Relaxed surfaces of KPd5As3 (Cmcm)

Miller indices refer to the conventional cell with roughly a = 3.9 Å, b = 13.2 Å, c = 13.1 Å. A slab's termination, or an adsorbate's site, needn't be the most stable one. Unless it was free, the lattice is the bulk crystal's, which may come from another functional.

A (130) slab with H added as an adsorbate (18 As, 1 H, 6 K and 30 Pd atoms), relaxed in RPBE with the first 28 atoms held:
55
Lattice="9.0356 0 0 0 13.3116 0 0 0 25.3421" pbc="T T F"
As 1.109 9.984 6.677
K 5.051 9.984 6.892
Pd 1.929 7.773 7.586
Pd 1.929 12.195 7.586
Pd 8.323 8.609 7.687
Pd 8.323 11.358 7.687
As 8.935 0.387 8.011
As 8.935 6.269 8.011
Pd 6.401 0.083 8.423
Pd 6.401 6.573 8.423
As 3.943 7.094 8.837
As 3.943 12.873 8.837
K 7.94 3.328 9.4
Pd 4.452 1.935 9.501
Pd 4.452 4.72 9.501
Pd 1.698 0.873 9.623
Pd 1.698 5.783 9.623
As 7.543 9.984 9.601
K 2.234 9.984 10.133
As 2.529 3.328 10.311
Pd 8.406 7.465 10.275
Pd 8.406 12.502 10.275
Pd 5.664 8.557 10.488
Pd 5.664 11.41 10.488
As 6.22 0.536 10.922
As 6.22 6.12 10.922
Pd 3.718 0 11.421
Pd 3.718 6.656 11.421
As 1.221 7.165 11.907
As 1.221 12.802 11.907
Pd 1.764 1.912 12.353
Pd 1.764 4.744 12.354
Pd 8.063 0.825 12.565
Pd 8.062 5.831 12.565
As 4.982 9.984 12.556
K 5.199 3.328 12.704
Pd 5.761 7.522 13.206
Pd 5.762 12.446 13.206
As 8.921 3.328 13.252
Pd 3.063 8.583 13.4
K 8.53 9.984 13.428
Pd 3.064 11.385 13.401
As 3.492 0.475 13.988
As 3.492 6.181 13.988
H 2.213 9.984 13.988
Pd 1.041 6.744 14.41
Pd 1.041 13.225 14.409
As 7.547 7.034 14.834
As 7.547 12.934 14.834
Pd 5.513 1.125 15.243
Pd 8.158 1.955 15.173
Pd 8.158 4.701 15.174
Pd 5.513 5.531 15.243
K 2.388 3.328 15.962
As 6.331 3.328 16.177

A (130) slab with H added as an adsorbate (18 As, 1 H, 6 K and 30 Pd atoms), relaxed in RPBE with the first 28 atoms held:
55
Lattice="9.0356 0 0 0 13.3116 0 0 0 25.3421" pbc="T T F"
As 1.109 9.984 6.677
K 5.051 9.984 6.892
Pd 1.929 7.773 7.586
Pd 1.929 12.195 7.586
Pd 8.323 8.609 7.687
Pd 8.323 11.358 7.687
As 8.935 0.387 8.011
As 8.935 6.269 8.011
Pd 6.401 0.083 8.423
Pd 6.401 6.573 8.423
As 3.943 7.094 8.837
As 3.943 12.873 8.837
K 7.94 3.328 9.4
Pd 4.452 1.935 9.501
Pd 4.452 4.72 9.501
Pd 1.698 0.873 9.623
Pd 1.698 5.783 9.623
As 7.543 9.984 9.601
K 2.234 9.984 10.133
As 2.529 3.328 10.311
Pd 8.406 7.465 10.275
Pd 8.406 12.502 10.275
Pd 5.664 8.557 10.488
Pd 5.664 11.41 10.488
As 6.22 0.536 10.922
As 6.22 6.12 10.922
Pd 3.718 0 11.421
Pd 3.718 6.656 11.421
As 1.216 7.192 11.914
As 1.216 12.775 11.914
Pd 1.753 1.907 12.349
Pd 1.753 4.749 12.349
As 4.886 9.984 12.518
Pd 8.053 0.808 12.564
Pd 8.053 5.848 12.564
K 5.193 3.328 12.743
As 8.905 3.328 13.246
Pd 5.734 7.548 13.232
Pd 5.734 12.419 13.232
Pd 2.961 8.593 13.325
Pd 2.961 11.374 13.325
K 8.525 9.984 13.432
As 3.507 0.413 14.004
As 3.507 6.243 14.004
Pd 1.036 6.717 14.404
Pd 1.036 13.25 14.404
As 7.539 7.045 14.84
As 7.539 12.923 14.84
Pd 8.147 1.949 15.162
Pd 8.147 4.707 15.162
Pd 5.502 1.068 15.264
Pd 5.502 5.588 15.264
K 2.361 3.328 15.932
As 6.29 3.328 16.189
H 6.457 3.328 17.725

A (130) slab with O added as an adsorbate (18 As, 6 K, 1 O and 30 Pd atoms), relaxed in RPBE with the first 28 atoms held:
55
Lattice="9.0356 0 0 0 13.3116 0 0 0 25.3421" pbc="T T F"
As 1.109 9.984 6.677
K 5.051 9.984 6.892
Pd 1.929 7.773 7.586
Pd 1.929 12.195 7.586
Pd 8.323 8.609 7.687
Pd 8.323 11.358 7.687
As 8.935 0.387 8.011
As 8.935 6.269 8.011
Pd 6.401 0.083 8.423
Pd 6.401 6.573 8.423
As 3.943 7.094 8.837
As 3.943 12.873 8.837
K 7.94 3.328 9.4
Pd 4.452 1.935 9.501
Pd 4.452 4.72 9.501
Pd 1.698 0.873 9.623
Pd 1.698 5.783 9.623
As 7.543 9.984 9.601
K 2.234 9.984 10.133
As 2.529 3.328 10.311
Pd 8.406 7.465 10.275
Pd 8.406 12.502 10.275
Pd 5.664 8.557 10.488
Pd 5.664 11.41 10.488
As 6.22 0.536 10.922
As 6.22 6.12 10.922
Pd 3.718 0 11.421
Pd 3.718 6.656 11.421
As 1.203 7.18 11.913
As 1.204 12.788 11.912
Pd 1.759 1.908 12.363
Pd 1.758 4.749 12.361
As 4.905 9.983 12.525
Pd 8.046 0.789 12.588
Pd 8.046 5.867 12.588
K 5.194 3.328 12.786
As 8.892 3.327 13.241
Pd 5.741 7.576 13.242
Pd 5.741 12.391 13.242
Pd 2.966 8.607 13.316
Pd 2.968 11.36 13.314
K 8.536 9.985 13.441
As 3.52 0.376 13.983
As 3.519 6.28 13.981
Pd 1.058 6.736 14.414
Pd 1.057 13.23 14.413
As 7.551 7.067 14.863
As 7.55 12.898 14.862
Pd 5.546 1.097 15.175
Pd 8.179 1.947 15.182
Pd 8.179 4.706 15.181
Pd 5.545 5.557 15.172
O 5.121 3.328 15.813
K 2.443 3.344 15.976
As 6.749 3.325 16.633

A (130) slab with O added as an adsorbate (18 As, 6 K, 1 O and 30 Pd atoms), relaxed in RPBE with the first 28 atoms held:
55
Lattice="9.0356 0 0 0 13.3116 0 0 0 25.3421" pbc="T T F"
As 1.109 9.984 6.677
K 5.051 9.984 6.892
Pd 1.929 7.773 7.586
Pd 1.929 12.195 7.586
Pd 8.323 8.609 7.687
Pd 8.323 11.358 7.687
As 8.935 0.387 8.011
As 8.935 6.269 8.011
Pd 6.401 0.083 8.423
Pd 6.401 6.573 8.423
As 3.943 7.094 8.837
As 3.943 12.873 8.837
K 7.94 3.328 9.4
Pd 4.452 1.935 9.501
Pd 4.452 4.72 9.501
Pd 1.698 0.873 9.623
Pd 1.698 5.783 9.623
As 7.543 9.984 9.601
K 2.234 9.984 10.133
As 2.529 3.328 10.311
Pd 8.406 7.465 10.275
Pd 8.406 12.502 10.275
Pd 5.664 8.557 10.488
Pd 5.664 11.41 10.488
As 6.22 0.536 10.922
As 6.22 6.12 10.922
Pd 3.718 0 11.421
Pd 3.718 6.656 11.421
As 1.217 7.199 11.923
As 1.214 12.794 11.925
Pd 1.756 4.757 12.348
Pd 1.782 1.901 12.386
As 4.895 9.978 12.518
Pd 8.069 0.782 12.581
Pd 8.056 5.843 12.566
K 5.198 3.357 12.708
As 8.924 3.306 13.236
Pd 5.739 7.539 13.223
Pd 5.693 12.426 13.227
Pd 2.988 8.581 13.347
Pd 2.98 11.373 13.336
K 8.591 9.992 13.595
As 3.444 0.476 13.967
As 3.485 6.215 14.003
Pd 1.026 6.738 14.415
Pd 1.087 13.248 14.452
As 7.535 7.032 14.824
As 7.366 12.988 14.856
Pd 8.129 4.686 15.141
Pd 8.083 1.951 15.151
Pd 5.388 1.203 15.28
Pd 5.498 5.579 15.272
O 8.565 11.883 15.476
K 2.372 3.354 15.99
As 6.28 3.374 16.196

A (130) slab (18 As, 6 K and 30 Pd atoms), relaxed in RPBE with the first 28 atoms held:
54
Lattice="9.0356 0 0 0 13.3116 0 0 0 25.3421" pbc="T T F"
As 1.109 9.984 6.677
K 5.051 9.984 6.892
Pd 1.929 7.773 7.586
Pd 1.929 12.195 7.586
Pd 8.323 8.609 7.687
Pd 8.323 11.358 7.687
As 8.935 0.387 8.011
As 8.935 6.269 8.011
Pd 6.401 0.083 8.423
Pd 6.401 6.573 8.423
As 3.943 7.094 8.837
As 3.943 12.873 8.837
K 7.94 3.328 9.4
Pd 4.452 1.935 9.501
Pd 4.452 4.72 9.501
Pd 1.698 0.873 9.623
Pd 1.698 5.783 9.623
As 7.543 9.984 9.601
K 2.234 9.984 10.133
As 2.529 3.328 10.311
Pd 8.406 7.465 10.275
Pd 8.406 12.502 10.275
Pd 5.664 8.557 10.488
Pd 5.664 11.41 10.488
As 6.22 0.536 10.922
As 6.22 6.12 10.922
Pd 3.718 0 11.421
Pd 3.718 6.656 11.421
As 1.214 7.195 11.924
As 1.213 12.772 11.924
Pd 1.768 1.902 12.355
Pd 1.768 4.754 12.355
As 4.894 9.984 12.523
Pd 8.058 0.81 12.567
Pd 8.058 5.845 12.567
K 5.191 3.328 12.707
As 8.923 3.328 13.241
Pd 5.736 7.549 13.222
Pd 5.736 12.419 13.222
Pd 2.978 8.588 13.339
Pd 2.978 11.38 13.339
K 8.542 9.984 13.45
As 3.481 0.443 13.995
As 3.481 6.213 13.995
Pd 1.025 6.739 14.42
Pd 1.025 13.228 14.42
As 7.532 7.044 14.83
As 7.532 12.923 14.83
Pd 8.125 1.956 15.15
Pd 8.125 4.7 15.15
Pd 5.494 1.105 15.239
Pd 5.494 5.551 15.239
K 2.378 3.328 15.945
As 6.294 3.328 16.143

A (001) slab with H added as an adsorbate (12 As, 1 H, 4 K and 20 Pd atoms), relaxed in RPBE with the first 20 atoms held:
37
Lattice="7.0433 0 0 -2.2741 7.6744 0 0 0 28.8716" pbc="T T F"
K 2.559 6.987 6.604
As 1.307 0.393 6.868
Pd 0.16 2.211 8.009
Pd -0.935 5.912 7.983
Pd 2.62 0.804 9.001
Pd 1.503 4.6 9.249
As 4.989 1.535 9.306
As 3.857 5.259 9.33
Pd -2.25 7.662 9.835
Pd -1.115 3.861 9.926
As -0.114 6.242 10.317
As 0.991 2.364 10.37
Pd 2.205 6.996 10.715
Pd 3.367 3.01 10.791
Pd 5.767 1.679 11.784
Pd 4.519 5.546 11.773
K 2.033 0.602 13.196
As 4.412 3.397 13.171
K 0.896 4.44 13.175
As 3.275 7.234 13.201
Pd 5.657 1.692 14.598
Pd 4.627 5.537 14.591
Pd 2.244 6.839 15.592
Pd 3.348 3.178 15.652
As -0.135 6.202 16.014
As 1.03 2.416 16.051
Pd 0.03 0.034 16.515
Pd -1.099 3.828 16.493
As 5.007 1.439 17.028
Pd 2.674 0.77 17.075
As 3.844 5.368 17.067
Pd 1.473 4.641 17.337
Pd 0.387 2.103 18.401
Pd -0.912 6.089 18.364
As 0.046 4.204 19.643
K 3.706 3.113 19.748
H 1.311 4.697 20.424

A (001) slab with H added as an adsorbate (12 As, 1 H, 4 K and 20 Pd atoms), relaxed in RPBE with the first 20 atoms held:
37
Lattice="7.0433 0 0 -2.2741 7.6744 0 0 0 28.8716" pbc="T T F"
K 2.559 6.987 6.604
As 1.307 0.393 6.868
Pd 0.16 2.211 8.009
Pd -0.935 5.912 7.983
Pd 2.62 0.804 9.001
Pd 1.503 4.6 9.249
As 4.989 1.535 9.306
As 3.857 5.259 9.33
Pd -2.25 7.662 9.835
Pd -1.115 3.861 9.926
As -0.114 6.242 10.317
As 0.991 2.364 10.37
Pd 2.205 6.996 10.715
Pd 3.367 3.01 10.791
Pd 5.767 1.679 11.784
Pd 4.519 5.546 11.773
K 2.033 0.602 13.196
As 4.412 3.397 13.171
K 0.896 4.44 13.175
As 3.275 7.234 13.201
Pd 5.739 1.786 14.617
Pd 4.639 5.476 14.625
Pd 2.145 6.862 15.491
Pd 3.333 3.099 15.622
As 0.953 2.409 15.995
As -0.217 6.154 15.972
Pd 4.691 7.665 16.444
As 4.913 1.404 16.99
Pd 5.787 3.789 16.998
As 3.761 5.346 17.042
Pd 2.594 0.736 17.091
Pd 1.41 4.623 17.244
Pd 0.413 1.944 18.423
Pd -0.934 6.246 18.418
H 1.483 0.425 18.655
As 0.021 4.187 19.368
K 3.566 3.099 19.761

A (001) slab with H added as an adsorbate (12 As, 1 H, 4 K and 20 Pd atoms), relaxed in RPBE with the first 20 atoms held:
37
Lattice="7.0433 0 0 -2.2741 7.6744 0 0 0 28.8716" pbc="T T F"
K 2.559 6.987 6.604
As 1.307 0.393 6.868
Pd 0.16 2.211 8.009
Pd -0.935 5.912 7.983
Pd 2.62 0.804 9.001
Pd 1.503 4.6 9.249
As 4.989 1.535 9.306
As 3.857 5.259 9.33
Pd -2.25 7.662 9.835
Pd -1.115 3.861 9.926
As -0.114 6.242 10.317
As 0.991 2.364 10.37
Pd 2.205 6.996 10.715
Pd 3.367 3.01 10.791
Pd 5.767 1.679 11.784
Pd 4.519 5.546 11.773
K 2.033 0.602 13.196
As 4.412 3.397 13.171
K 0.896 4.44 13.175
As 3.275 7.234 13.201
Pd 5.688 1.69 14.595
Pd 4.623 5.54 14.592
Pd 3.332 3.15 15.615
Pd 2.235 6.857 15.611
As 1.007 2.388 16.043
As -0.143 6.212 16.022
Pd 0.028 0.025 16.545
Pd -1.117 3.823 16.479
As 4.99 1.43 17.012
Pd 2.648 0.775 17.109
As 3.851 5.358 17.064
Pd 1.497 4.641 17.321
Pd 0.273 2.219 18.435
Pd -0.951 5.975 18.372
As 0.402 4.406 19.689
K 3.748 3.164 19.77
H -0.437 2.901 19.936

A (001) slab (12 As, 4 K and 20 Pd atoms), relaxed in RPBE with the first 20 atoms held:
36
Lattice="7.0433 0 0 -2.2741 7.6744 0 0 0 28.8716" pbc="T T F"
K 2.559 6.987 6.604
As 1.307 0.393 6.868
Pd 0.16 2.211 8.009
Pd -0.935 5.912 7.983
Pd 2.62 0.804 9.001
Pd 1.503 4.6 9.249
As 4.989 1.535 9.306
As 3.857 5.259 9.33
Pd -2.25 7.662 9.835
Pd -1.115 3.861 9.926
As -0.114 6.242 10.317
As 0.991 2.364 10.37
Pd 2.205 6.996 10.715
Pd 3.367 3.01 10.791
Pd 5.767 1.679 11.784
Pd 4.519 5.546 11.773
K 2.033 0.602 13.196
As 4.412 3.397 13.171
K 0.896 4.44 13.175
As 3.275 7.234 13.201
Pd 5.668 1.715 14.598
Pd 4.622 5.511 14.589
Pd 2.227 6.86 15.58
Pd 3.348 3.145 15.665
As -0.145 6.203 16.002
As 1.024 2.401 16.054
Pd 0.026 0.023 16.442
Pd -1.108 3.827 16.546
As 4.993 1.422 17.035
Pd 2.641 0.758 17.133
As 3.854 5.372 17.059
Pd 1.488 4.646 17.358
Pd 0.209 2.08 18.39
Pd -0.972 6.049 18.365
As 0.193 4.241 19.502
K 3.702 3.168 19.782

A (001) slab with O added as an adsorbate (12 As, 4 K, 1 O and 20 Pd atoms), relaxed in RPBE with the first 20 atoms held:
37
Lattice="7.0433 0 0 -2.2741 7.6744 0 0 0 28.8716" pbc="T T F"
K 2.559 6.987 6.604
As 1.307 0.393 6.868
Pd 0.16 2.211 8.009
Pd -0.935 5.912 7.983
Pd 2.62 0.804 9.001
Pd 1.503 4.6 9.249
As 4.989 1.535 9.306
As 3.857 5.259 9.33
Pd -2.25 7.662 9.835
Pd -1.115 3.861 9.926
As -0.114 6.242 10.317
As 0.991 2.364 10.37
Pd 2.205 6.996 10.715
Pd 3.367 3.01 10.791
Pd 5.767 1.679 11.784
Pd 4.519 5.546 11.773
K 2.033 0.602 13.196
As 4.412 3.397 13.171
K 0.896 4.44 13.175
As 3.275 7.234 13.201
Pd 5.65 1.684 14.599
Pd 4.595 5.533 14.575
Pd 3.427 3.167 15.7
Pd 2.304 6.883 15.652
As 1.102 2.408 16.012
As -0.066 6.25 15.983
Pd -0.998 3.876 16.387
Pd 0.1 0.04 16.481
As 5.076 1.488 17.073
As 3.936 5.365 17.063
Pd 2.73 0.807 17.154
Pd 1.545 4.635 17.317
Pd 0.336 2.158 18.355
Pd -0.766 6.092 18.352
As 0.278 4.258 19.625
K 3.773 3.253 20.051
O 1.593 4.474 20.692

A (001) slab with O added as an adsorbate (12 As, 4 K, 1 O and 20 Pd atoms), relaxed in RPBE with the first 20 atoms held:
37
Lattice="7.0433 0 0 -2.2741 7.6744 0 0 0 28.8716" pbc="T T F"
K 2.559 6.987 6.604
As 1.307 0.393 6.868
Pd 0.16 2.211 8.009
Pd -0.935 5.912 7.983
Pd 2.62 0.804 9.001
Pd 1.503 4.6 9.249
As 4.989 1.535 9.306
As 3.857 5.259 9.33
Pd -2.25 7.662 9.835
Pd -1.115 3.861 9.926
As -0.114 6.242 10.317
As 0.991 2.364 10.37
Pd 2.205 6.996 10.715
Pd 3.367 3.01 10.791
Pd 5.767 1.679 11.784
Pd 4.519 5.546 11.773
K 2.033 0.602 13.196
As 4.412 3.397 13.171
K 0.896 4.44 13.175
As 3.275 7.234 13.201
Pd 5.649 1.696 14.599
Pd 4.604 5.515 14.598
Pd 2.251 6.86 15.598
Pd 3.357 3.143 15.665
As 1.029 2.383 16.04
As -0.133 6.21 15.961
Pd 0.024 0.023 16.528
Pd -1.106 3.833 16.538
As 4.998 1.44 17.02
Pd 2.667 0.744 17.104
As 3.873 5.351 17.081
Pd 1.494 4.68 17.301
Pd 0.408 2.231 18.389
Pd -0.837 6.04 18.359
As 0.32 4.345 19.709
K 3.763 2.915 19.929
O -0.754 3.159 20.419
